Relaxed surfaces of Ir2Cu3 (R-3m)

Miller indices refer to the conventional cell with roughly a = 2.6 Å, c = 31.5 Å. A slab's termination, or an adsorbate's site, needn't be the most stable one. Unless it was free, the lattice is the bulk crystal's, which may come from another functional.

A (0001) slab (3 Cu and 2 Ir atoms), relaxed in PBEsol with the first atom held:
5
Lattice="2.6534 0 0 -1.3267 2.2979 0 0 0 22.7647" pbc="T T F"
Ir 0 1.532 11.272
Cu 0 0 7.209
Cu 1.327 0.766 9.141
Ir 0 0 13.463
Cu 1.327 0.766 15.574

A (01-15) slab (18 Cu and 12 Ir atoms), relaxed in PBEsol:
30
Lattice="2.6534 0 0 1.3267 11.1018 0 0 0 25.179" pbc="T T F"
Ir 2.653 2.718 7.176
Ir 1.327 4.974 7.186
Cu 1.327 0.397 7.271
Cu 2.653 7.197 7.336
Cu 1.327 9.324 7.433
Ir 1.327 1.954 9.322
Ir 2.653 4.316 9.326
Cu 1.327 6.551 9.428
Cu 1.327 10.787 9.397
Cu 2.653 8.65 9.462
Ir 2.653 1.233 11.495
Ir 1.327 3.537 11.491
Cu 2.653 5.792 11.52
Cu 1.327 7.919 11.547
Cu 2.653 10.048 11.53
Cu 1.327 5.021 13.649
Cu 2.653 7.15 13.632
Ir 1.327 0.43 13.688
Ir 2.653 2.734 13.684
Cu 1.327 9.277 13.659
Cu 1.327 6.42 15.717
Cu 2.653 4.282 15.782
Cu 2.653 8.518 15.751
Ir 1.327 2.013 15.857
Ir 1.327 10.753 15.853
Cu 2.653 5.745 17.746
Cu 1.327 7.873 17.843
Cu 1.327 3.571 17.908
Ir 2.653 1.249 18.003
Ir 2.653 10.095 17.994

A (01-12) slab (36 Cu and 24 Ir atoms), relaxed in PBEsol:
60
Lattice="2.6534 0 0 0 21.0646 0 0 0 27.9608" pbc="T T F"
Cu 0 20.813 7.557
Cu 1.327 18.782 7.788
Cu 1.327 8.316 7.899
Ir 0 6.146 8.097
Ir 0 16.615 8.08
Ir 1.327 3.949 8.519
Ir 1.327 14.417 8.527
Cu 0 1.715 8.984
Cu 0 12.202 9.044
Cu 1.327 10.161 9.57
Cu 1.327 20.695 9.599
Cu 0 8.118 10.001
Cu 0 18.621 9.979
Ir 1.327 5.889 10.326
Ir 1.327 16.416 10.31
Ir 0 3.575 10.771
Ir 0 14.106 10.783
Cu 1.327 1.386 11.293
Cu 1.327 11.91 11.296
Cu 0 9.855 11.791
Cu 0 20.381 11.773
Cu 1.327 7.777 12.186
Cu 1.327 18.299 12.178
Ir 0 5.571 12.6
Ir 0 16.091 12.59
Ir 1.327 3.312 13.052
Ir 1.327 13.836 13.059
Cu 0 1.08 13.537
Cu 0 11.613 13.548
Cu 1.327 9.53 13.99
Cu 1.327 20.062 13.971
Cu 0 7.447 14.424
Cu 0 17.979 14.413
Ir 1.327 5.215 14.909
Ir 1.327 15.756 14.902
Ir 0 2.956 15.361
Ir 0 13.501 15.371
Cu 1.327 0.75 15.775
Cu 1.327 11.292 15.783
Cu 0 9.211 16.187
Cu 0 19.736 16.169
Cu 1.327 7.141 16.668
Cu 1.327 17.682 16.665
Ir 0 4.952 17.189
Ir 0 15.485 17.177
Ir 1.327 2.638 17.635
Ir 1.327 13.176 17.651
Cu 0 0.409 17.96
Cu 0 10.971 17.981
Cu 1.327 8.896 18.362
Cu 1.327 19.43 18.391
Cu 0 17.39 18.916
Cu 0 6.812 18.977
Ir 1.327 4.578 19.442
Ir 1.327 15.174 19.434
Ir 0 2.381 19.864
Ir 0 12.977 19.881
Cu 1.327 0.21 20.062
Cu 1.327 10.81 20.172
Cu 0 8.779 20.404

A (01-18) slab (36 Cu and 24 Ir atoms), relaxed in PBEsol:
60
Lattice="2.6534 0 0 0 24.177 0 0 0 26.2048" pbc="T T F"
Cu 0 23.992 7.472
Cu 1.327 1.948 7.601
Cu 1.327 14.106 7.649
Ir 0 4.245 7.912
Ir 0 16.362 7.908
Ir 1.327 6.465 8.322
Ir 1.327 18.569 8.328
Cu 0 20.751 8.792
Cu 0 8.633 8.871
Cu 1.327 22.827 9.242
Cu 1.327 10.73 9.318
Cu 0 12.882 9.5
Cu 0 0.824 9.602
Ir 1.327 3.1 9.886
Ir 1.327 15.181 9.892
Ir 0 5.426 10.307
Ir 0 17.518 10.306
Cu 1.327 7.62 10.803
Cu 1.327 19.726 10.764
Cu 0 9.699 11.204
Cu 0 21.8 11.157
Cu 1.327 11.828 11.532
Cu 1.327 23.905 11.534
Ir 0 2.006 11.896
Ir 0 14.08 11.889
Ir 1.327 4.28 12.3
Ir 1.327 16.356 12.288
Cu 0 6.502 12.724
Cu 0 18.584 12.706
Cu 1.327 8.592 13.124
Cu 1.327 20.684 13.081
Cu 0 10.693 13.499
Cu 0 22.775 13.481
Ir 1.327 0.819 13.905
Ir 1.327 12.92 13.916
Ir 0 3.094 14.309
Ir 0 15.197 14.316
Cu 1.327 5.372 14.671
Cu 1.327 17.449 14.672
Cu 0 7.477 15.048
Cu 0 19.578 15.001
Cu 1.327 9.551 15.44
Cu 1.327 21.657 15.401
Ir 0 11.759 15.899
Ir 0 23.851 15.898
Ir 1.327 1.999 16.319
Ir 1.327 14.096 16.313
Cu 0 4.276 16.603
Cu 0 16.394 16.705
Cu 1.327 18.547 16.887
Cu 1.327 6.449 16.963
Cu 0 20.644 17.334
Cu 0 8.526 17.412
Ir 1.327 10.708 17.877
Ir 1.327 22.811 17.882
Ir 0 0.855 18.293
Ir 0 12.914 18.297
Cu 1.327 3.151 18.604
Cu 1.327 15.17 18.555
Cu 0 5.285 18.732
